Relaxed structures from a DFT study of HfCp2Me2 adsorbed on bare α-MoO3(010)

They can include metastable forms and reference structures, such as a clean host or a free molecule. Learned potentials proposed many of the starting structures, and made any amorphous part.

A slab (C12H16HfMo18O54), relaxed in r2SCAN+rVV10 with the first 27 atoms held:
101
Lattice="11.0355 0 0 0 11.7096 0 0 0 27" pbc="T T F"
O 2.753 3.767 5
O 6.432 3.767 5
O 10.111 3.767 5
O 2.753 7.671 5
O 6.432 7.671 5
O 10.111 7.671 5
O 2.753 11.574 5
O 6.432 11.574 5
O 10.111 11.574 5
Mo 2.754 3.602 6.657
Mo 6.432 3.602 6.657
Mo 10.111 3.602 6.657
Mo 2.754 7.505 6.657
Mo 6.432 7.505 6.657
Mo 10.111 7.505 6.657
Mo 2.754 11.409 6.657
Mo 6.432 11.409 6.657
Mo 10.111 11.409 6.657
O 2.754 1.868 6.876
O 6.432 1.868 6.876
O 10.111 1.868 6.876
O 2.754 5.771 6.876
O 6.432 5.771 6.876
O 10.111 5.771 6.876
O 2.754 9.674 6.876
O 6.432 9.674 6.876
O 10.111 9.674 6.876
O 0.914 3.877 7.193
O 4.594 3.899 7.179
O 8.277 3.888 7.193
O 0.918 7.831 7.201
O 4.586 7.802 7.19
O 8.274 7.793 7.179
O 4.575 11.694 7.162
O 8.285 11.693 7.163
O 0.917 11.702 7.333
O 6.419 0.029 8.951
O 2.732 3.899 8.979
O 6.432 3.928 9.038
O 10.159 3.884 9.022
O 6.428 7.8 9.008
O 2.74 7.881 9.041
O 10.121 7.883 8.986
O 2.76 11.651 9.038
O 10.1 11.671 9.007
O 0.921 5.958 9.2
O 4.556 2.03 9.285
O 8.245 9.804 9.346
O 8.284 1.996 9.358
O 4.549 5.9 9.358
O 8.311 5.875 9.381
O 4.612 9.829 9.403
Mo 0.903 0.2 9.473
Mo 8.246 0.194 9.549
Mo 4.605 0.265 9.541
O 0.957 1.934 9.534
Mo 0.935 4.242 9.52
Mo 4.6 4.138 9.561
Mo 8.289 4.092 9.586
Mo 8.271 8.02 9.569
Mo 0.904 8.051 9.584
Mo 4.605 8.059 9.582
O 0.901 9.863 9.674
O 8.18 0.06 11.219
O 4.713 0.203 11.209
O 4.572 3.97 11.225
O 0.977 4.199 11.201
O 0.804 7.655 11.206
O 4.65 7.882 11.24
O 8.303 7.916 11.236
O 8.318 3.952 11.252
H 9.961 1.484 11.369
O 0.631 0.265 11.508
C 10.877 1.395 11.947
H 0.425 2.306 11.882
H 3.243 10.329 11.907
H 2.103 9.007 12.224
H 3.032 2.026 12.419
H 10.389 8.963 12.475
C 2.634 9.843 12.673
H 10.553 1.238 12.988
H 9.074 11.149 13.243
C 2.819 1.572 13.376
H 3.34 9.417 13.392
C 10.536 9.495 13.4
H 4.375 0.002 13.528
Hf 1.235 11.335 13.521
C 9.846 10.651 13.81
C 3.538 0.513 13.969
H 1.095 2.77 14.133
C 1.799 1.964 14.282
H 1.097 8.307 14.394
C 0.422 9.148 14.418
C 10.355 11.048 15.069
C 2.948 0.227 15.221
C 1.882 1.138 15.421
C 0.308 10.102 15.452
H 10.02 0.183 15.651
H 3.267 11.167 15.908
H 1.242 1.189 16.287
H 0.87 10.111 16.374

A slab (C12H16HfMo18O54), relaxed in r2SCAN+rVV10 with the first 27 atoms held:
101
Lattice="11.0355 0 0 0 11.7096 0 0 0 27" pbc="T T F"
O 2.753 3.767 5
O 6.432 3.767 5
O 10.111 3.767 5
O 2.753 7.671 5
O 6.432 7.671 5
O 10.111 7.671 5
O 2.753 11.574 5
O 6.432 11.574 5
O 10.111 11.574 5
Mo 2.754 3.602 6.657
Mo 6.432 3.602 6.657
Mo 10.111 3.602 6.657
Mo 2.754 7.505 6.657
Mo 6.432 7.505 6.657
Mo 10.111 7.505 6.657
Mo 2.754 11.409 6.657
Mo 6.432 11.409 6.657
Mo 10.111 11.409 6.657
O 2.754 1.868 6.876
O 6.432 1.868 6.876
O 10.111 1.868 6.876
O 2.754 5.771 6.876
O 6.432 5.771 6.876
O 10.111 5.771 6.876
O 2.754 9.674 6.876
O 6.432 9.674 6.876
O 10.111 9.674 6.876
O 0.914 3.867 7.197
O 4.592 3.876 7.18
O 8.274 3.887 7.186
O 0.915 7.796 7.196
O 4.59 7.821 7.182
O 8.275 7.801 7.175
O 4.573 11.691 7.243
O 8.275 11.689 7.172
O 0.929 11.686 7.3
O 2.771 3.862 8.999
O 6.43 3.901 9.001
O 10.101 3.876 9.031
O 2.759 7.823 8.991
O 6.43 7.827 8.989
O 10.109 7.809 9.027
O 6.407 11.691 9.006
O 10.091 11.707 8.997
O 2.8 11.702 9.143
O 4.596 5.912 9.208
O 8.252 9.806 9.338
O 4.632 1.957 9.447
O 8.237 1.966 9.379
O 0.925 5.833 9.37
O 8.26 5.905 9.358
O 0.929 9.822 9.428
O 0.915 1.909 9.46
Mo 4.586 4.175 9.512
Mo 4.587 8.01 9.537
O 4.613 9.81 9.51
Mo 0.902 11.612 9.498
Mo 4.62 0.204 9.619
Mo 8.268 0.194 9.563
Mo 0.921 3.788 9.6
Mo 8.282 4.133 9.56
Mo 0.919 7.637 9.575
Mo 8.276 8.025 9.563
O 8.272 0.032 11.237
O 8.313 3.975 11.227
O 4.531 4.119 11.185
O 4.558 7.674 11.174
O 0.94 7.816 11.233
O 8.273 7.904 11.23
O 0.675 0.013 11.301
O 0.941 3.95 11.259
O 4.745 0.11 11.377
H 10.352 1.485 11.778
H 6.364 2.524 11.819
H 6.303 9.387 11.893
C 0.231 1.04 12.177
H 0.999 1.806 12.255
C 6.22 2.301 12.863
H 3.845 9.041 12.927
C 6.006 9.573 12.911
H 0.045 0.585 13.149
H 4.21 3.144 13.276
H 8.093 1.226 13.385
Hf 5.173 0.131 13.456
C 4.714 9.396 13.457
C 5.084 2.626 13.634
H 2.447 11.239 13.612
H 2.638 1.295 13.724
C 7.133 1.607 13.691
H 7.892 10.327 13.803
C 6.847 10.088 13.92
C 3.032 0.336 14.069
C 4.76 9.78 14.815
C 5.293 2.142 14.946
C 6.564 1.527 14.986
H 2.845 0.292 15.146
C 6.074 10.209 15.105
H 3.933 9.757 15.506
H 4.601 2.228 15.769
H 7.028 1.084 15.853
H 6.431 10.54 16.067

A slab (C12H16HfMo18O54), relaxed in r2SCAN+rVV10 with the first 27 atoms held:
101
Lattice="11.0355 0 0 0 11.7096 0 0 0 27" pbc="T T F"
O 2.753 3.767 5
O 6.432 3.767 5
O 10.111 3.767 5
O 2.753 7.671 5
O 6.432 7.671 5
O 10.111 7.671 5
O 2.753 11.574 5
O 6.432 11.574 5
O 10.111 11.574 5
Mo 2.754 3.602 6.657
Mo 6.432 3.602 6.657
Mo 10.111 3.602 6.657
Mo 2.754 7.505 6.657
Mo 6.432 7.505 6.657
Mo 10.111 7.505 6.657
Mo 2.754 11.409 6.657
Mo 6.432 11.409 6.657
Mo 10.111 11.409 6.657
O 2.754 1.868 6.876
O 6.432 1.868 6.876
O 10.111 1.868 6.876
O 2.754 5.771 6.876
O 6.432 5.771 6.876
O 10.111 5.771 6.876
O 2.754 9.674 6.876
O 6.432 9.674 6.876
O 10.111 9.674 6.876
O 0.916 0.003 7.189
O 4.583 3.887 7.184
O 8.28 3.881 7.185
O 0.915 7.782 7.201
O 4.59 7.79 7.194
O 8.273 7.792 7.187
O 4.594 11.7 7.189
O 8.275 11.699 7.19
O 0.912 3.913 7.281
O 2.75 0.034 8.994
O 6.436 0.028 9.022
O 10.131 0.037 9.015
O 2.728 3.894 8.997
O 6.419 3.938 9.016
O 10.132 3.897 9.019
O 2.724 7.806 9.007
O 6.423 7.829 9.041
O 10.146 7.813 9.002
O 8.289 5.903 9.329
O 0.925 9.856 9.304
O 0.923 2.017 9.384
O 4.579 2.007 9.357
O 8.283 2.004 9.408
O 4.556 5.894 9.377
O 4.566 9.798 9.378
O 8.293 9.784 9.388
Mo 0.925 0.239 9.547
Mo 0.908 4.107 9.492
O 0.923 5.851 9.547
Mo 0.912 8.113 9.542
Mo 4.606 0.216 9.56
Mo 8.279 0.188 9.589
Mo 4.592 4.104 9.564
Mo 8.254 4.101 9.567
Mo 4.591 8.015 9.579
Mo 8.274 7.982 9.583
O 0.954 0.082 11.227
O 4.622 0.108 11.235
O 4.572 3.968 11.244
O 8.225 4.048 11.244
O 4.57 7.879 11.25
O 0.897 8.014 11.22
O 8.296 0.077 11.26
O 0.924 3.829 11.321
O 8.299 7.846 11.25
H 2.675 5.992 11.834
H 9.626 2.255 11.963
H 2.182 1.791 12.425
H 3.881 2.08 12.753
C 2.377 5.762 12.845
C 9.998 2.395 12.965
H 0.367 6.703 12.987
H 3.14 11.349 13.038
C 2.949 1.77 13.223
H 0.218 0.606 13.255
Hf 1.072 3.675 13.275
H 9.092 4.343 13.545
C 1.149 6.125 13.454
H 4.095 4.587 13.583
C 10.862 1.529 13.653
C 3.015 0.376 13.828
C 9.73 3.51 13.801
C 3.124 5.017 13.774
H 2.782 2.5 14.049
H 2.115 0.128 14.389
H 3.872 0.302 14.498
C 1.165 5.641 14.784
C 0.083 2.086 14.939
C 10.391 3.287 15.039
C 2.371 4.93 14.981
H 0.391 5.804 15.515
H 0.699 1.649 15.712
H 10.35 3.926 15.906
H 2.681 4.443 15.894

A slab (C12H16HfMo18O54), relaxed in r2SCAN+rVV10 with the first 27 atoms held:
101
Lattice="11.0355 0 0 0 11.7096 0 0 0 27" pbc="T T F"
O 2.753 3.767 5
O 6.432 3.767 5
O 10.111 3.767 5
O 2.753 7.671 5
O 6.432 7.671 5
O 10.111 7.671 5
O 2.753 11.574 5
O 6.432 11.574 5
O 10.111 11.574 5
Mo 2.754 3.602 6.657
Mo 6.432 3.602 6.657
Mo 10.111 3.602 6.657
Mo 2.754 7.505 6.657
Mo 6.432 7.505 6.657
Mo 10.111 7.505 6.657
Mo 2.754 11.409 6.657
Mo 6.432 11.409 6.657
Mo 10.111 11.409 6.657
O 2.754 1.868 6.876
O 6.432 1.868 6.876
O 10.111 1.868 6.876
O 2.754 5.771 6.876
O 6.432 5.771 6.876
O 10.111 5.771 6.876
O 2.754 9.674 6.876
O 6.432 9.674 6.876
O 10.111 9.674 6.876
O 0.914 3.881 7.191
O 4.595 3.901 7.177
O 8.278 3.883 7.201
O 0.917 7.834 7.197
O 4.587 7.806 7.187
O 8.274 7.79 7.183
O 4.573 11.7 7.152
O 8.286 11.691 7.158
O 0.915 11.706 7.335
O 6.402 0.009 8.931
O 2.743 3.906 8.972
O 6.427 3.938 9.037
O 10.163 3.878 9.03
O 6.417 7.785 9.017
O 2.74 7.866 9.026
O 10.132 7.875 8.988
O 10.067 11.679 9.031
O 2.798 11.664 9.057
O 0.923 5.966 9.191
O 4.567 2.046 9.287
O 4.542 5.92 9.347
Mo 0.885 0.243 9.448
O 8.261 1.97 9.38
O 8.314 5.877 9.385
O 4.616 9.829 9.404
O 8.231 9.782 9.353
Mo 4.601 0.298 9.545
O 0.986 1.966 9.475
Mo 0.94 4.256 9.509
Mo 8.22 0.169 9.568
Mo 8.291 4.083 9.591
Mo 4.604 4.171 9.554
Mo 8.27 7.99 9.581
Mo 0.905 8.079 9.567
Mo 4.606 8.077 9.58
O 0.913 9.869 9.629
O 8.128 0.03 11.236
O 4.729 0.215 11.214
O 4.574 3.998 11.218
O 0.995 4.203 11.189
O 0.826 7.681 11.191
O 4.637 7.886 11.239
O 8.305 7.895 11.247
H 9.922 1.517 11.263
O 8.319 3.948 11.256
O 0.587 0.3 11.495
C 10.8 1.422 11.895
H 0.347 2.336 11.863
H 3.2 10.39 11.897
H 2.088 9.054 12.249
H 2.923 2.116 12.379
H 10.401 8.956 12.512
C 2.609 9.906 12.679
H 10.417 1.261 12.914
H 9.038 11.136 13.216
C 2.727 1.664 13.34
H 3.331 9.505 13.396
C 10.531 9.514 13.425
H 4.323 0.133 13.496
Hf 1.191 11.392 13.503
C 9.815 10.666 13.8
C 3.476 0.628 13.937
H 0.972 2.818 14.098
C 1.7 2.036 14.247
H 1.107 8.384 14.46
C 0.416 9.211 14.457
C 10.308 11.105 15.051
C 2.898 0.337 15.195
C 1.812 1.222 15.393
C 0.276 10.188 15.466
H 9.954 0.25 15.608
H 3.239 11.29 15.885
H 1.174 1.263 16.262
H 0.832 10.233 16.389
